Relaxed structures from a DFT study of the reaction Hf-N-H* + AlCl3 → Hf-N-AlCl2* + HCl (next cycle's ligand exchange; following N-H* + HfCl4 → N-HfCl3* + HCl and then N-HfCl3* + NH3 → N-HfCl2(NH2)* + HCl and then N-HfCl2(NH2)* + NH3 → N-HfCl(NH2)2* + HCl and then N-HfCl(NH2)2* + NH3 → N-Hf(NH2)3* + HCl; the grafted Hf is bonded to one N and two NH2 of the surface) on β-Si3N4(0001) with 6.0 NH2 and 6.0 NH per nm²

They can include metastable forms and reference structures, such as a clean host or a free molecule. Learned potentials proposed many of the starting structures, and made any amorphous part.

A slab (H50HfN72Si45), relaxed in r2SCAN+rVV10 with the first 60 atoms held:
168
Lattice="13.1581 0 0 -6.5791 11.3953 0 0 0 27.5" pbc="T T F"
H 10.907 0.976 6
H 6.859 1.361 6
H 1.971 1.461 6
H 4.328 4.775 6
H 0.28 5.159 6
H 8.55 5.26 6
H -2.251 8.573 6
H 6.859 8.958 6
H 1.971 9.058 6
H 4.546 1.866 6.36
H -0.657 2.727 6.36
H 9.268 3.005 6.359
H -2.033 5.664 6.36
H 5.922 6.525 6.36
H 2.69 6.803 6.359
H 4.546 9.463 6.36
H -0.657 10.323 6.36
H -3.89 10.602 6.359
N 8.772 0 7.197
Si 10.487 0.212 7.197
Si 7.731 1.378 7.197
Si 1.52 2.207 7.197
N -0.203 2.392 7.197
N 4.609 2.426 7.197
N 8.752 2.779 7.197
N 2.193 3.798 7.197
Si 3.908 4.011 7.197
Si 1.152 5.177 7.197
Si 8.099 6.006 7.197
N -1.97 6.225 7.197
N 6.376 6.19 7.197
N 2.173 6.577 7.197
N -4.386 7.597 7.197
Si -2.672 7.809 7.197
Si 7.731 8.975 7.197
Si 1.52 9.804 7.197
N -0.203 9.989 7.197
N 4.609 10.023 7.197
N -4.406 10.375 7.197
N 4.386 0 8.649
N 10.985 1.02 8.649
N 1.97 1.372 8.649
N 6.782 1.406 8.649
Si 5.059 1.591 8.649
Si -1.152 2.42 8.649
Si 9.251 3.586 8.649
N -2.193 3.798 8.649
N 4.406 4.818 8.649
N 0.203 5.205 8.649
N 8.549 5.171 8.649
Si -1.52 5.39 8.649
Si 5.427 6.218 8.649
Si 2.672 7.384 8.649
N 4.386 7.597 8.649
N -2.173 8.617 8.649
N 1.97 8.969 8.649
N 6.782 9.003 8.649
Si 5.059 9.188 8.649
Si -1.152 10.017 8.649
Si -3.908 11.183 8.649
N 8.771 0.002 10.121
Si 10.489 0.206 10.1
Si 7.736 1.389 10.108
Si 1.511 2.205 10.104
N -0.216 2.387 10.101
N 4.613 2.412 10.1
N 8.766 2.789 10.092
N 2.189 3.797 10.118
Si 3.908 3.997 10.098
Si 1.159 5.187 10.101
Si 8.083 6.006 10.097
N -1.958 6.22 10.101
N 6.358 6.183 10.095
N 2.179 6.59 10.095
N 8.77 7.593 10.113
Si -2.67 7.805 10.095
Si 7.733 8.978 10.092
Si 1.502 9.807 10.092
N -0.222 9.981 10.117
N 4.611 10.014 10.09
N -4.402 10.38 10.096
Si 9.267 3.606 11.542
N 4.385 4.809 11.548
N 8.534 5.169 11.544
N 1.986 8.985 11.536
N 6.769 8.962 11.527
Si 5.062 9.175 11.538
N 10.988 1.008 11.557
N 1.975 1.38 11.56
N 6.798 1.408 11.566
Si 5.074 1.573 11.557
Si -1.153 2.407 11.569
N 0.224 5.23 11.559
Si -1.492 5.403 11.568
Si 5.406 6.197 11.55
Si 2.664 7.402 11.554
N -2.214 8.625 11.552
Si -1.146 10.002 11.622
Si -3.902 11.186 11.554
N -2.188 11.386 11.626
N -2.173 3.811 11.657
N 4.38 7.59 11.655
N 4.566 2.447 12.935
N 8.773 2.743 12.918
N 6.398 6.173 12.943
N 4.571 10.064 12.92
N -4.462 10.334 12.933
Si 10.455 0.23 13.014
Si 7.727 1.397 13.038
Si 1.555 2.223 13.011
N -0.148 2.409 12.966
Si 3.906 4.012 13.014
Si 1.148 5.172 13.024
Si 8.095 5.982 13.004
N -1.99 6.289 12.956
N 2.172 6.55 12.961
Si -2.738 7.811 12.966
Si 7.692 8.956 12.987
Si 1.486 9.836 12.956
N -0.198 9.931 13.034
N 8.751 0.005 13.144
N 2.202 3.813 13.13
N 8.721 7.58 13.115
H 9.516 2.709 13.612
H -0.481 3.124 13.616
H 2.961 6.438 13.599
H 6.054 6.839 13.632
H -2.292 5.659 13.694
H 4.379 9.434 13.688
H -4.628 11.014 13.69
H 4.909 1.991 13.777
H -2.975 9.624 14.206
N 10.869 1.094 14.44
N 1.948 1.299 14.439
N 4.332 4.893 14.441
N 0.173 5.074 14.445
N 8.674 5.192 14.428
H 1.782 7.998 14.387
N -2.413 8.786 14.409
N 6.724 8.924 14.428
N 6.825 1.535 14.486
N 1.779 9.013 14.487
H 11.82 1.361 14.632
H 8.419 4.225 14.568
H 5.307 5.094 14.602
H 6.198 9.764 14.631
H 2.915 1.302 14.747
H 6.616 2.467 14.813
H -0.233 5.953 14.773
H 2.556 9.311 15.059
H 1.345 1.485 15.229
H 0.702 4.673 15.211
H -2.884 8.34 15.192
H 7.244 8.635 15.246
Hf -0.446 9.629 15.189
H 7.062 0.906 15.259
H 10.304 0.956 15.264
H 3.865 4.58 15.281
H 8.581 5.725 15.281
N -0.437 7.708 16.023
H -2.912 10.761 16.028
N -1.907 10.875 16.03
H -1.261 7.237 16.378
N 0.772 10.744 16.509
H 4.887 0.269 16.625
H 1.772 10.656 16.63
H 0.322 7.471 16.653
H 0.409 11.183 17.346

A slab (AlCl3H50HfN72Si45), relaxed in r2SCAN+rVV10 with the first 60 atoms held:
172
Lattice="13.1581 0 0 -6.5791 11.3953 0 0 0 27.5" pbc="T T F"
H 10.907 0.976 6
H 6.859 1.361 6
H 1.971 1.461 6
H 4.328 4.775 6
H 0.28 5.159 6
H 8.55 5.26 6
H -2.251 8.573 6
H 6.859 8.958 6
H 1.971 9.058 6
H 4.546 1.866 6.36
H -0.657 2.727 6.36
H 9.268 3.005 6.359
H -2.033 5.664 6.36
H 5.922 6.525 6.36
H 2.69 6.803 6.359
H 4.546 9.463 6.36
H -0.657 10.323 6.36
H -3.89 10.602 6.359
N 8.772 0 7.197
Si 10.487 0.212 7.197
Si 7.731 1.378 7.197
Si 1.52 2.207 7.197
N -0.203 2.392 7.197
N 4.609 2.426 7.197
N 8.752 2.779 7.197
N 2.193 3.798 7.197
Si 3.908 4.011 7.197
Si 1.152 5.177 7.197
Si 8.099 6.006 7.197
N -1.97 6.225 7.197
N 6.376 6.19 7.197
N 2.173 6.577 7.197
N -4.386 7.597 7.197
Si -2.672 7.809 7.197
Si 7.731 8.975 7.197
Si 1.52 9.804 7.197
N -0.203 9.989 7.197
N 4.609 10.023 7.197
N -4.406 10.375 7.197
N 4.386 0 8.649
N 10.985 1.02 8.649
N 1.97 1.372 8.649
N 6.782 1.406 8.649
Si 5.059 1.591 8.649
Si -1.152 2.42 8.649
Si 9.251 3.586 8.649
N -2.193 3.798 8.649
N 4.406 4.818 8.649
N 0.203 5.205 8.649
N 8.549 5.171 8.649
Si -1.52 5.39 8.649
Si 5.427 6.218 8.649
Si 2.672 7.384 8.649
N 4.386 7.597 8.649
N -2.173 8.617 8.649
N 1.97 8.969 8.649
N 6.782 9.003 8.649
Si 5.059 9.188 8.649
Si -1.152 10.017 8.649
Si -3.908 11.183 8.649
N 8.773 0.004 10.121
Si 10.497 0.199 10.105
Si 7.737 1.39 10.095
Si 1.503 2.211 10.102
N -0.223 2.397 10.096
N 4.615 2.417 10.09
N 8.753 2.795 10.101
N 2.192 3.799 10.127
Si 3.913 4.003 10.105
Si 1.157 5.186 10.102
Si 8.089 6.004 10.105
N -1.962 6.214 10.098
N 6.365 6.187 10.094
N 2.189 6.579 10.089
N -4.38 7.595 10.132
Si -2.661 7.804 10.104
Si 7.739 8.983 10.106
Si 1.505 9.81 10.079
N -0.219 9.999 10.099
N 4.626 10.009 10.103
N -4.402 10.389 10.098
N 6.783 1.408 11.546
Si 5.061 1.591 11.547
Si 2.688 7.388 11.542
N 1.993 8.967 11.501
N 4.372 0.013 11.632
N 10.99 1.001 11.56
N 1.944 1.386 11.561
Si -1.172 2.412 11.557
Si 9.228 3.593 11.576
N 4.424 4.789 11.561
N 0.212 5.221 11.556
N 8.53 5.174 11.565
Si -1.507 5.381 11.556
Si 5.427 6.194 11.561
N 4.402 7.586 11.644
N -2.164 8.62 11.56
N 6.812 9.01 11.569
Si 5.09 9.173 11.562
Si -1.15 10.034 11.584
Si -3.919 11.209 11.553
N 10.948 3.798 11.66
N -0.172 2.442 12.938
N 6.433 6.214 12.943
N -2.015 6.251 12.944
N 2.175 6.538 12.932
Si 1.51 9.81 12.909
N 4.589 10.04 12.942
N -4.404 10.339 12.945
Si 10.504 0.214 13.03
Si 7.729 1.304 12.985
Si 1.518 2.234 13.016
N 4.551 2.44 12.95
N 8.719 2.703 12.964
Si 3.902 4.035 13.04
Si 1.146 5.171 13.023
Si 8.123 6.016 13.026
Si -2.678 7.821 12.991
Si 7.729 8.975 13.047
N -0.164 10.053 12.952
N 2.218 11.365 13.128
N 2.198 3.811 13.157
N -4.375 7.61 13.173
H 4.025 1.814 13.563
H 9.486 2.63 13.637
H -0.495 3.128 13.622
H -2.482 5.621 13.599
H 2.901 6.525 13.648
H 6.055 6.845 13.645
H -3.827 10.574 13.748
H 4.469 9.457 13.763
H 5.869 1.772 14.275
N 10.906 1.105 14.448
N 6.683 1.165 14.416
N 4.335 4.909 14.439
N 0.15 5.091 14.427
N 8.714 5.197 14.426
H 1.506 7.996 14.375
N 1.676 8.999 14.437
N 2.05 1.434 14.456
H 11.869 1.407 14.509
H -0.578 5.789 14.472
N -2.071 8.565 14.503
N 6.793 8.91 14.481
H 8.422 4.243 14.575
H 1.608 0.556 14.693
H 5.289 5.137 14.66
H 6.162 9.632 14.788
H 2.57 9.122 14.919
H -2.838 9.01 15.002
H -1.794 7.788 15.097
Hf -0.401 10.262 15.055
H 7.16 1.505 15.246
H 3.729 4.94 15.246
H 10.663 0.596 15.295
H 2.019 2.052 15.258
H 0.677 5.093 15.294
H 8.688 5.726 15.286
H 7.165 8.404 15.269
H 4.149 0.701 15.599
N -2.082 11.171 15.814
H 8.546 0.051 16.239
H -2.676 10.802 16.548
N 1.164 10.902 16.533
Cl 3.911 9.68 16.576
H -0.378 7.789 16.688
N -0.219 8.79 16.746
Cl 2.149 6.921 16.793
Al 1.697 9.123 17.215
H 7.334 0.009 17.32
H -0.74 9.101 17.565
Cl 1.648 9.367 19.35

A slab (AlCl3H50HfN72Si45), relaxed in r2SCAN+rVV10 with the first 60 atoms held:
172
Lattice="13.1581 0 0 -6.5791 11.3953 0 0 0 27.5" pbc="T T F"
H 10.907 0.976 6
H 6.859 1.361 6
H 1.971 1.461 6
H 4.328 4.775 6
H 0.28 5.159 6
H 8.55 5.26 6
H -2.251 8.573 6
H 6.859 8.958 6
H 1.971 9.058 6
H 4.546 1.866 6.36
H -0.657 2.727 6.36
H 9.268 3.005 6.359
H -2.033 5.664 6.36
H 5.922 6.525 6.36
H 2.69 6.803 6.359
H 4.546 9.463 6.36
H -0.657 10.323 6.36
H -3.89 10.602 6.359
N 8.772 0 7.197
Si 10.487 0.212 7.197
Si 7.731 1.378 7.197
Si 1.52 2.207 7.197
N -0.203 2.392 7.197
N 4.609 2.426 7.197
N 8.752 2.779 7.197
N 2.193 3.798 7.197
Si 3.908 4.011 7.197
Si 1.152 5.177 7.197
Si 8.099 6.006 7.197
N -1.97 6.225 7.197
N 6.376 6.19 7.197
N 2.173 6.577 7.197
N -4.386 7.597 7.197
Si -2.672 7.809 7.197
Si 7.731 8.975 7.197
Si 1.52 9.804 7.197
N -0.203 9.989 7.197
N 4.609 10.023 7.197
N -4.406 10.375 7.197
N 4.386 0 8.649
N 10.985 1.02 8.649
N 1.97 1.372 8.649
N 6.782 1.406 8.649
Si 5.059 1.591 8.649
Si -1.152 2.42 8.649
Si 9.251 3.586 8.649
N -2.193 3.798 8.649
N 4.406 4.818 8.649
N 0.203 5.205 8.649
N 8.549 5.171 8.649
Si -1.52 5.39 8.649
Si 5.427 6.218 8.649
Si 2.672 7.384 8.649
N 4.386 7.597 8.649
N -2.173 8.617 8.649
N 1.97 8.969 8.649
N 6.782 9.003 8.649
Si 5.059 9.188 8.649
Si -1.152 10.017 8.649
Si -3.908 11.183 8.649
N 8.771 0.001 10.12
Si 10.489 0.205 10.1
Si 7.737 1.389 10.106
Si 1.509 2.207 10.103
N -0.219 2.389 10.099
N 4.615 2.413 10.101
N 8.763 2.791 10.095
N 2.189 3.798 10.117
Si 3.908 3.999 10.099
Si 1.158 5.187 10.102
Si 8.084 6.006 10.099
N -1.957 6.217 10.102
N 6.359 6.184 10.095
N 2.179 6.589 10.094
N 8.771 7.593 10.111
Si -2.67 7.802 10.091
Si 7.734 8.979 10.096
Si 1.504 9.807 10.088
N -0.221 9.984 10.114
N 4.612 10.014 10.092
N -4.4 10.383 10.098
N 4.385 4.813 11.547
N 8.533 5.174 11.55
N -2.208 8.622 11.542
N 1.991 8.982 11.529
N 6.775 8.972 11.534
Si 5.067 9.177 11.541
N 10.979 1.011 11.556
N 1.975 1.387 11.557
N 6.798 1.398 11.565
Si 5.077 1.576 11.557
Si -1.16 2.409 11.564
Si 9.257 3.608 11.55
N 0.223 5.227 11.562
Si -1.493 5.401 11.572
Si 5.411 6.199 11.553
Si 2.671 7.397 11.55
Si -1.145 9.998 11.613
Si -3.904 11.198 11.552
N -2.186 11.388 11.64
N -2.181 3.811 11.661
N 4.385 7.591 11.654
N 4.588 2.466 12.93
N 8.754 2.745 12.93
N 6.4 6.176 12.946
Si 1.5 9.839 12.941
N 4.569 10.066 12.919
N -4.462 10.345 12.93
Si 10.462 0.235 13.018
Si 7.721 1.389 13.036
Si 1.549 2.223 13.016
N -0.153 2.396 12.952
Si 3.91 4.022 13.017
Si 1.149 5.164 13.027
Si 8.097 5.991 13.013
N -1.986 6.291 12.962
N 2.176 6.544 12.958
Si -2.738 7.811 12.957
Si 7.689 8.964 13.005
N -0.189 9.923 13.024
N 8.755 0.004 13.147
N 2.207 3.807 13.134
N 8.726 7.589 13.11
H 9.494 2.718 13.629
H -0.495 3.074 13.633
H 2.97 6.424 13.59
H 6.054 6.835 13.642
H -2.331 5.658 13.682
H 4.44 9.451 13.711
H -4.496 10.994 13.722
H 4.85 1.983 13.783
H -2.93 9.66 14.07
H 1.797 7.965 14.312
N 10.865 1.1 14.445
N 4.322 4.899 14.444
N 0.18 5.064 14.447
N 8.69 5.22 14.438
N -2.391 8.831 14.36
N 6.73 8.932 14.441
N 1.978 1.349 14.461
N 6.802 1.476 14.494
N 1.765 8.977 14.462
H 8.425 4.265 14.622
H 5.289 5.112 14.632
H 6.209 9.773 14.649
H 11.813 1.364 14.653
H 6.612 2.413 14.825
H -0.265 5.918 14.768
H 1.206 1.032 15.035
H 2.618 1.821 15.086
H 2.53 9.258 15.061
H 0.682 4.651 15.224
H -2.928 8.483 15.158
Hf -0.399 9.541 15.155
H 7.157 0.893 15.258
H 10.313 0.931 15.273
H 3.821 4.64 15.283
H 8.651 5.782 15.278
H 7.269 8.675 15.262
H -2.571 11.331 15.254
N -1.947 11.014 15.999
H 5.184 0.446 16.22
H -1.401 7.145 16.178
N -0.604 7.766 16.154
N 0.736 10.633 16.534
H 1.726 10.502 16.697
H -0.04 7.572 16.973
Cl -4.114 8.797 17.168
H 0.346 10.978 17.405
Al -3.002 10.625 17.53
Cl 2.178 0.843 17.758
Cl -1.676 10.456 19.174

A slab (AlCl3H50HfN72Si45), relaxed in r2SCAN+rVV10 with the first 60 atoms held:
172
Lattice="13.1581 0 0 -6.5791 11.3953 0 0 0 27.5" pbc="T T F"
H 10.907 0.976 6
H 6.859 1.361 6
H 1.971 1.461 6
H 4.328 4.775 6
H 0.28 5.159 6
H 8.55 5.26 6
H -2.251 8.573 6
H 6.859 8.958 6
H 1.971 9.058 6
H 4.546 1.866 6.36
H -0.657 2.727 6.36
H 9.268 3.005 6.359
H -2.033 5.664 6.36
H 5.922 6.525 6.36
H 2.69 6.803 6.359
H 4.546 9.463 6.36
H -0.657 10.323 6.36
H -3.89 10.602 6.359
N 8.772 0 7.197
Si 10.487 0.212 7.197
Si 7.731 1.378 7.197
Si 1.52 2.207 7.197
N -0.203 2.392 7.197
N 4.609 2.426 7.197
N 8.752 2.779 7.197
N 2.193 3.798 7.197
Si 3.908 4.011 7.197
Si 1.152 5.177 7.197
Si 8.099 6.006 7.197
N -1.97 6.225 7.197
N 6.376 6.19 7.197
N 2.173 6.577 7.197
N -4.386 7.597 7.197
Si -2.672 7.809 7.197
Si 7.731 8.975 7.197
Si 1.52 9.804 7.197
N -0.203 9.989 7.197
N 4.609 10.023 7.197
N -4.406 10.375 7.197
N 4.386 0 8.649
N 10.985 1.02 8.649
N 1.97 1.372 8.649
N 6.782 1.406 8.649
Si 5.059 1.591 8.649
Si -1.152 2.42 8.649
Si 9.251 3.586 8.649
N -2.193 3.798 8.649
N 4.406 4.818 8.649
N 0.203 5.205 8.649
N 8.549 5.171 8.649
Si -1.52 5.39 8.649
Si 5.427 6.218 8.649
Si 2.672 7.384 8.649
N 4.386 7.597 8.649
N -2.173 8.617 8.649
N 1.97 8.969 8.649
N 6.782 9.003 8.649
Si 5.059 9.188 8.649
Si -1.152 10.017 8.649
Si -3.908 11.183 8.649
N 8.772 0 10.113
Si 10.49 0.204 10.098
Si 7.738 1.388 10.106
Si 1.508 2.209 10.103
N -0.218 2.393 10.097
N 4.617 2.411 10.1
N 8.761 2.793 10.096
N 2.19 3.798 10.121
Si 3.91 3.996 10.1
Si 1.158 5.187 10.102
Si 8.083 6.005 10.099
N -1.957 6.221 10.101
N 6.358 6.184 10.095
N 2.183 6.586 10.092
N 8.77 7.594 10.116
Si -2.672 7.804 10.091
Si 7.732 8.98 10.099
Si 1.503 9.809 10.085
N -0.223 9.985 10.118
N 4.614 10.012 10.094
N -4.401 10.384 10.1
N 10.98 1.013 11.547
Si 2.671 7.395 11.548
N -2.214 8.629 11.544
N 1.989 8.978 11.52
N 6.776 8.973 11.539
Si 5.065 9.178 11.549
N 1.967 1.388 11.56
N 6.8 1.397 11.563
Si 5.082 1.579 11.559
Si -1.165 2.414 11.557
Si 9.254 3.606 11.554
N 4.397 4.801 11.551
N 0.221 5.23 11.559
N 8.534 5.176 11.551
Si -1.496 5.405 11.57
Si 5.411 6.196 11.554
Si -1.146 10.003 11.618
Si -3.908 11.201 11.554
N -2.184 3.816 11.657
N 4.385 7.589 11.655
N -2.189 11.393 11.654
N -0.158 2.412 12.943
N 4.573 2.463 12.93
N 8.758 2.747 12.935
N 6.402 6.176 12.945
Si 1.5 9.837 12.929
N 4.571 10.07 12.926
N -4.473 10.351 12.932
Si 10.46 0.242 13.012
Si 7.726 1.393 13.045
Si 1.537 2.231 13.012
Si 3.905 4.027 13.024
Si 1.143 5.165 13.028
Si 8.097 5.987 13.015
N -1.993 6.3 12.957
N 2.175 6.541 12.955
Si -2.745 7.819 12.955
Si 7.684 8.966 13.013
N -0.191 9.908 13.035
N 8.753 -0.001 13.125
N 2.203 3.808 13.147
N 8.724 7.591 13.133
H 9.507 2.692 13.626
H -0.495 3.101 13.618
H 2.966 6.43 13.594
H 6.046 6.829 13.639
H -2.331 5.666 13.68
H 4.42 9.467 13.724
H -4.454 10.974 13.74
H 4.508 1.874 13.751
H -2.866 9.718 14.085
H 1.833 7.963 14.291
N 10.859 1.16 14.408
N 4.315 4.906 14.44
N 0.159 5.056 14.433
N 8.687 5.206 14.435
N -2.387 8.854 14.366
N 6.737 8.913 14.448
N 1.791 8.977 14.44
N 1.958 1.363 14.477
N 6.918 1.556 14.545
H 11.825 1.405 14.554
H 8.443 4.24 14.597
H 6.516 2.475 14.682
H 5.27 5.139 14.657
H -0.308 5.911 14.73
H 6.139 9.677 14.721
H 6.233 0.866 14.854
H 1.16 0.985 14.973
H 2.591 9.263 14.997
H 2.504 1.904 15.135
H 0.68 4.697 15.225
H -2.935 8.513 15.152
Hf -0.373 9.419 15.155
H 10.425 0.845 15.265
H 3.739 4.814 15.263
H 8.623 5.745 15.287
H 7.162 8.488 15.258
H -2.489 11.173 15.684
N -1.528 10.974 15.936
N -0.681 7.581 16.023
H -1.534 7.056 16.159
H 0.031 7.182 16.626
H 5.286 0.181 16.714
Cl 4.118 10.024 16.725
H 1.239 10.984 16.756
N 0.918 10.037 16.971
Cl 2.433 7.033 17.179
Al 2.407 9.119 17.712
H 0.235 10.164 17.717
Cl 2.406 9.407 19.805

A slab (AlCl3H50HfN72Si45), relaxed in r2SCAN+rVV10 with the first 60 atoms held:
172
Lattice="13.1581 0 0 -6.5791 11.3953 0 0 0 27.5" pbc="T T F"
H 10.907 0.976 6
H 6.859 1.361 6
H 1.971 1.461 6
H 4.328 4.775 6
H 0.28 5.159 6
H 8.55 5.26 6
H -2.251 8.573 6
H 6.859 8.958 6
H 1.971 9.058 6
H 4.546 1.866 6.36
H -0.657 2.727 6.36
H 9.268 3.005 6.359
H -2.033 5.664 6.36
H 5.922 6.525 6.36
H 2.69 6.803 6.359
H 4.546 9.463 6.36
H -0.657 10.323 6.36
H -3.89 10.602 6.359
N 8.772 0 7.197
Si 10.487 0.212 7.197
Si 7.731 1.378 7.197
Si 1.52 2.207 7.197
N -0.203 2.392 7.197
N 4.609 2.426 7.197
N 8.752 2.779 7.197
N 2.193 3.798 7.197
Si 3.908 4.011 7.197
Si 1.152 5.177 7.197
Si 8.099 6.006 7.197
N -1.97 6.225 7.197
N 6.376 6.19 7.197
N 2.173 6.577 7.197
N -4.386 7.597 7.197
Si -2.672 7.809 7.197
Si 7.731 8.975 7.197
Si 1.52 9.804 7.197
N -0.203 9.989 7.197
N 4.609 10.023 7.197
N -4.406 10.375 7.197
N 4.386 0 8.649
N 10.985 1.02 8.649
N 1.97 1.372 8.649
N 6.782 1.406 8.649
Si 5.059 1.591 8.649
Si -1.152 2.42 8.649
Si 9.251 3.586 8.649
N -2.193 3.798 8.649
N 4.406 4.818 8.649
N 0.203 5.205 8.649
N 8.549 5.171 8.649
Si -1.52 5.39 8.649
Si 5.427 6.218 8.649
Si 2.672 7.384 8.649
N 4.386 7.597 8.649
N -2.173 8.617 8.649
N 1.97 8.969 8.649
N 6.782 9.003 8.649
Si 5.059 9.188 8.649
Si -1.152 10.017 8.649
Si -3.908 11.183 8.649
N 8.776 0.005 10.113
Si 10.497 0.204 10.098
Si 7.739 1.389 10.099
Si 1.509 2.213 10.105
N -0.216 2.409 10.096
N 4.617 2.415 10.098
N 8.757 2.796 10.104
N 2.192 3.803 10.127
Si 3.912 4.001 10.104
Si 1.155 5.189 10.105
Si 8.084 6.002 10.103
N -1.958 6.219 10.105
N 6.36 6.177 10.096
N 2.183 6.585 10.095
N 8.773 7.59 10.115
Si -2.67 7.802 10.092
Si 7.734 8.974 10.095
Si 1.511 9.811 10.087
N -0.215 9.993 10.097
N 4.615 10.009 10.094
N -4.407 10.383 10.096
N 11.008 1.016 11.537
N -2.206 8.64 11.534
N 6.778 8.947 11.529
N 2.002 8.98 11.522
Si 5.071 9.163 11.542
N 4.375 0.001 11.633
N 1.966 1.392 11.566
N 6.786 1.392 11.555
Si 5.066 1.577 11.553
Si -1.163 2.432 11.559
Si 9.235 3.6 11.577
N 4.417 4.786 11.564
N 0.217 5.236 11.566
N 8.531 5.177 11.562
Si -1.502 5.413 11.583
Si 5.42 6.193 11.561
Si 2.672 7.396 11.553
Si -1.146 10.02 11.578
Si -3.923 11.196 11.554
N -2.202 3.822 11.679
N 4.387 7.578 11.651
N -0.157 2.466 12.941
Si 1.521 9.832 12.939
N 4.608 10.058 12.922
N -4.491 10.357 12.936
Si 10.514 0.232 13
Si 7.739 1.315 12.995
Si 1.529 2.239 13.017
N 4.581 2.439 12.959
N 8.711 2.726 12.964
Si 3.91 4.021 13.036
Si 1.155 5.184 13.029
Si 8.111 6.005 13.023
N 6.415 6.19 12.951
N -1.984 6.32 12.978
N 2.159 6.569 12.96
Si -2.714 7.859 12.971
Si 7.686 8.96 13.003
N -0.166 9.981 12.953
N 2.206 3.819 13.15
N 8.751 7.606 13.137
N 2.238 11.386 13.078
H 9.48 2.655 13.636
H -0.496 3.166 13.601
H 2.911 6.527 13.648
H 4.313 1.794 13.697
H -2.403 5.687 13.662
H 6.047 6.83 13.651
H 4.444 9.459 13.722
H -4.736 11.049 13.663
H -3.026 9.727 14.075
N -2.376 8.962 14.339
N 10.924 1.161 14.374
N 1.844 1.3 14.441
N 0.17 5.089 14.444
N 8.713 5.215 14.432
N 6.735 8.91 14.443
N 6.84 1.087 14.506
H 11.892 1.414 14.496
N 4.333 4.909 14.451
N 1.727 9.184 14.544
H 6.05 1.721 14.585
H 8.451 4.256 14.605
H 5.31 5.072 14.642
H -0.396 5.899 14.654
H 1.556 8.192 14.662
H 6.198 9.723 14.709
H 2.778 1.096 14.791
Hf -0.52 10.091 15.046
H 2.513 9.474 15.117
H 1.229 1.505 15.218
H 7.218 8.537 15.249
H -2.791 8.564 15.179
H 10.489 0.918 15.252
H 7.481 1.344 15.261
H 3.836 4.634 15.287
H 0.673 4.792 15.269
H 8.69 5.755 15.285
N -2.111 11.384 15.646
H -1.191 7.531 16.076
H -2.934 10.973 16.079
H 4.663 0.828 16.184
N -0.551 8.308 16.159
H 0.179 8.011 16.797
Cl 3.818 10.174 16.909
Cl 8.939 2.001 17.044
N 0.538 10.773 17.049
H 6.47 0.115 17.331
H 0.225 9.985 17.616
Al 2.195 11.349 17.727
Cl 2.196 11.214 19.839
